Relaxed structures: Fm-3m Al(111) on F-43m InAs(110)

15 cells of Al(111) on 4 of InAs(110), with [10-1] along [1-10]; the film is strained by +2.0% and +0.0% in the plane and −0.6% along its normal. The learned potential PET-MAD placed the film on the substrate, for up to three pairs of terminations. DFT then relaxed up to 6 Å on each side of the interface, with the rest of the substrate held and the rest of the film rigid, and the same atoms of each slab alone.

The interface (Al90As44In44), relaxed in r2SCAN+rVV10:
178
Lattice="-8.6093 0 0 -4.3047 -12.1754 0 0 0 50.4" pbc="T T F"
As -10.756 -10.453 7.368
As -6.452 -10.453 7.368
As -6.452 -4.366 7.368
As -2.147 -4.366 7.368
In -8.607 -11.742 8.101
In -4.302 -11.742 8.101
In -8.607 -5.654 8.101
In -4.302 -5.654 8.101
In -10.752 -9.142 9.68
In -6.447 -9.142 9.68
In -6.447 -3.054 9.68
In -2.143 -3.054 9.68
As -8.6 -7.621 9.802
As -4.296 -7.621 9.802
As -8.6 -1.533 9.802
As -4.296 -1.533 9.802
As -10.758 -10.622 11.895
As -6.453 -10.622 11.895
As -6.453 -4.535 11.895
As -2.148 -4.535 11.895
In -8.606 -12.154 11.954
In -4.301 -12.154 11.954
In -8.606 -6.067 11.954
In -4.301 -6.067 11.954
In -10.762 -9.132 14.071
In -6.457 -9.132 14.071
As -8.609 -7.61 14.071
As -4.305 -7.61 14.071
In -6.457 -3.044 14.071
In -2.152 -3.044 14.071
As -8.609 -1.522 14.071
As -4.305 -1.522 14.071
As -10.762 -10.653 16.224
As -6.457 -10.653 16.224
In -8.609 -6.088 16.224
In -4.305 -6.088 16.224
As -6.457 -4.566 16.224
As -2.152 -4.566 16.224
In -4.305 0 16.224
In 0 0 16.224
In -10.762 -9.132 18.376
In -6.457 -9.132 18.376
As -8.609 -7.61 18.376
As -4.305 -7.61 18.376
In -6.457 -3.044 18.376
In -2.152 -3.044 18.376
As -8.609 -1.522 18.376
As -4.305 -1.522 18.376
As -10.762 -10.653 20.529
As -6.457 -10.653 20.529
In -8.609 -6.088 20.529
In -4.305 -6.088 20.529
As -6.457 -4.566 20.529
As -2.152 -4.566 20.529
In -4.305 0 20.529
In 0 0 20.529
In -10.762 -9.132 22.681
In -6.457 -9.132 22.681
As -8.609 -7.61 22.681
As -4.305 -7.61 22.681
In -6.457 -3.044 22.681
In -2.152 -3.044 22.681
As -8.609 -1.522 22.681
As -4.305 -1.522 22.681
In -12.899 -12.16 24.807
In -8.634 -12.16 24.807
As -6.462 -10.68 24.819
As -10.766 -10.639 24.824
In -8.604 -6.049 24.811
In -4.317 -6.048 24.805
As -2.155 -4.543 24.833
As -6.459 -4.516 24.882
In -6.462 -9.13 26.933
As -8.616 -7.641 26.911
As -4.311 -7.64 26.902
In -2.149 -2.951 26.937
In -10.768 -9.16 26.998
As -8.59 -1.473 26.971
As -4.311 -1.457 26.983
In -6.446 -3.021 27.089
As -2.161 -4.537 28.997
In -8.654 -6.183 29.075
In -4.278 -6.165 29.053
In -8.501 -12.167 29.174
In -0.139 -0.016 29.154
As -10.788 -10.567 29.25
As -6.477 -4.54 29.294
As -6.446 -10.282 29.36
Al -10.831 -9.076 31.418
Al -2.214 -4.081 31.471
Al -3.685 -1.705 31.531
Al -0.746 -1.698 31.529
Al -7.979 -9.061 31.623
Al -5.079 -9.085 31.585
Al -7.928 -4.117 31.601
Al -5.098 -4.128 31.594
Al -6.535 -11.498 31.709
Al -9.403 -6.654 31.682
Al -6.52 -6.683 31.705
Al -3.644 -6.665 31.676
Al -6.515 -1.702 31.697
Al -12.217 -11.466 31.795
Al -9.434 -11.465 31.79
Al -9.389 -8.225 33.943
Al -3.653 -8.225 33.939
Al -7.958 -5.79 33.925
Al -5.073 -5.791 33.924
Al -2.213 -5.772 33.903
Al -9.408 -3.353 33.911
Al -6.518 -3.373 33.913
Al -3.622 -3.358 33.915
Al -7.98 -0.942 33.947
Al -2.211 -0.942 33.933
Al -7.941 -10.658 33.967
Al -5.103 -10.653 33.952
Al -10.823 -10.614 33.96
Al -6.515 -8.251 33.956
Al -5.06 -0.944 33.955
Al -9.376 -9.868 36.218
Al -6.506 -9.868 36.218
Al -3.637 -9.868 36.218
Al -10.811 -7.433 36.218
Al -7.941 -7.433 36.218
Al -5.072 -7.433 36.218
Al -9.376 -4.998 36.218
Al -6.506 -4.998 36.218
Al -3.637 -4.998 36.218
Al -7.941 -2.563 36.218
Al -5.072 -2.563 36.218
Al -2.202 -2.563 36.218
Al -6.506 -0.128 36.218
Al -3.637 -0.128 36.218
Al -0.767 -0.128 36.218
Al -12.246 -11.492 38.501
Al -9.376 -11.492 38.501
Al -6.506 -11.492 38.501
Al -10.811 -9.056 38.501
Al -7.941 -9.056 38.501
Al -5.072 -9.056 38.501
Al -9.376 -6.621 38.501
Al -6.506 -6.621 38.501
Al -3.637 -6.621 38.501
Al -7.941 -4.186 38.501
Al -5.072 -4.186 38.501
Al -2.202 -4.186 38.501
Al -6.506 -1.751 38.501
Al -3.637 -1.751 38.501
Al -0.767 -1.751 38.501
Al -10.809 -10.693 40.78
Al -7.939 -10.693 40.78
Al -5.069 -10.693 40.78
Al -9.374 -8.258 40.78
Al -6.504 -8.258 40.78
Al -3.634 -8.258 40.78
Al -7.939 -5.823 40.78
Al -5.069 -5.823 40.78
Al -2.199 -5.823 40.78
Al -9.374 -3.387 40.78
Al -6.504 -3.387 40.78
Al -3.634 -3.387 40.78
Al -7.939 -0.952 40.78
Al -5.069 -0.952 40.78
Al -2.199 -0.952 40.78
Al -9.376 -9.886 43.086
Al -6.506 -9.886 43.086
Al -3.636 -9.886 43.086
Al -10.811 -7.451 43.086
Al -7.941 -7.451 43.086
Al -5.071 -7.451 43.086
Al -9.376 -5.016 43.086
Al -6.506 -5.016 43.086
Al -3.636 -5.016 43.086
Al -7.941 -2.58 43.086
Al -5.071 -2.58 43.086
Al -2.201 -2.58 43.086
Al -6.506 -0.145 43.086
Al -3.636 -0.145 43.086
Al -0.766 -0.145 43.086

The strained slab of Fm-3m Al(111) alone (Al90), relaxed in r2SCAN+rVV10:
90
Lattice="-8.6093 0 0 -4.3047 -12.1754 0 0 0 25.6" pbc="T T F"
Al -12.254 -11.438 7.074
Al -9.384 -11.438 7.074
Al -6.514 -11.438 7.074
Al -10.819 -9.003 7.074
Al -7.949 -9.003 7.074
Al -5.079 -9.003 7.074
Al -9.384 -6.568 7.074
Al -6.514 -6.568 7.074
Al -3.644 -6.568 7.074
Al -7.949 -4.133 7.074
Al -5.079 -4.133 7.074
Al -2.21 -4.133 7.074
Al -6.514 -1.698 7.074
Al -3.644 -1.698 7.074
Al -0.775 -1.698 7.074
Al -10.815 -10.629 9.379
Al -7.945 -10.629 9.379
Al -5.075 -10.629 9.379
Al -9.38 -8.194 9.379
Al -6.51 -8.194 9.379
Al -3.641 -8.194 9.379
Al -7.945 -5.759 9.379
Al -5.075 -5.759 9.379
Al -2.206 -5.759 9.379
Al -9.38 -3.324 9.379
Al -6.51 -3.324 9.379
Al -3.641 -3.324 9.379
Al -7.945 -0.888 9.379
Al -5.075 -0.888 9.379
Al -2.206 -0.888 9.379
Al -9.381 -9.826 11.658
Al -6.512 -9.826 11.658
Al -3.642 -9.826 11.658
Al -10.816 -7.391 11.658
Al -7.947 -7.391 11.658
Al -5.077 -7.391 11.658
Al -9.381 -4.956 11.658
Al -6.512 -4.956 11.658
Al -3.642 -4.956 11.658
Al -7.947 -2.521 11.658
Al -5.077 -2.521 11.658
Al -2.207 -2.521 11.658
Al -6.512 -0.086 11.658
Al -3.642 -0.086 11.658
Al -0.772 -0.086 11.658
Al -12.251 -11.45 13.941
Al -9.381 -11.45 13.941
Al -6.512 -11.45 13.941
Al -10.816 -9.015 13.941
Al -7.947 -9.015 13.941
Al -5.077 -9.015 13.941
Al -9.381 -6.58 13.941
Al -6.512 -6.58 13.941
Al -3.642 -6.58 13.941
Al -7.947 -4.144 13.941
Al -5.077 -4.144 13.941
Al -2.207 -4.144 13.941
Al -6.512 -1.709 13.941
Al -3.642 -1.709 13.941
Al -0.772 -1.709 13.941
Al -10.814 -10.651 16.22
Al -7.944 -10.651 16.22
Al -5.074 -10.651 16.22
Al -9.379 -8.216 16.22
Al -6.509 -8.216 16.22
Al -3.639 -8.216 16.22
Al -7.944 -5.781 16.22
Al -5.074 -5.781 16.22
Al -2.205 -5.781 16.22
Al -9.379 -3.346 16.22
Al -6.509 -3.346 16.22
Al -3.639 -3.346 16.22
Al -7.944 -0.91 16.22
Al -5.074 -0.91 16.22
Al -2.204 -0.91 16.22
Al -9.381 -9.844 18.526
Al -6.511 -9.844 18.526
Al -3.641 -9.844 18.526
Al -10.816 -7.409 18.526
Al -7.946 -7.409 18.526
Al -5.076 -7.409 18.526
Al -9.381 -4.974 18.526
Al -6.511 -4.974 18.526
Al -3.641 -4.974 18.526
Al -7.946 -2.539 18.526
Al -5.076 -2.539 18.526
Al -2.207 -2.539 18.526
Al -6.511 -0.103 18.526
Al -3.641 -0.103 18.526
Al -0.772 -0.103 18.526
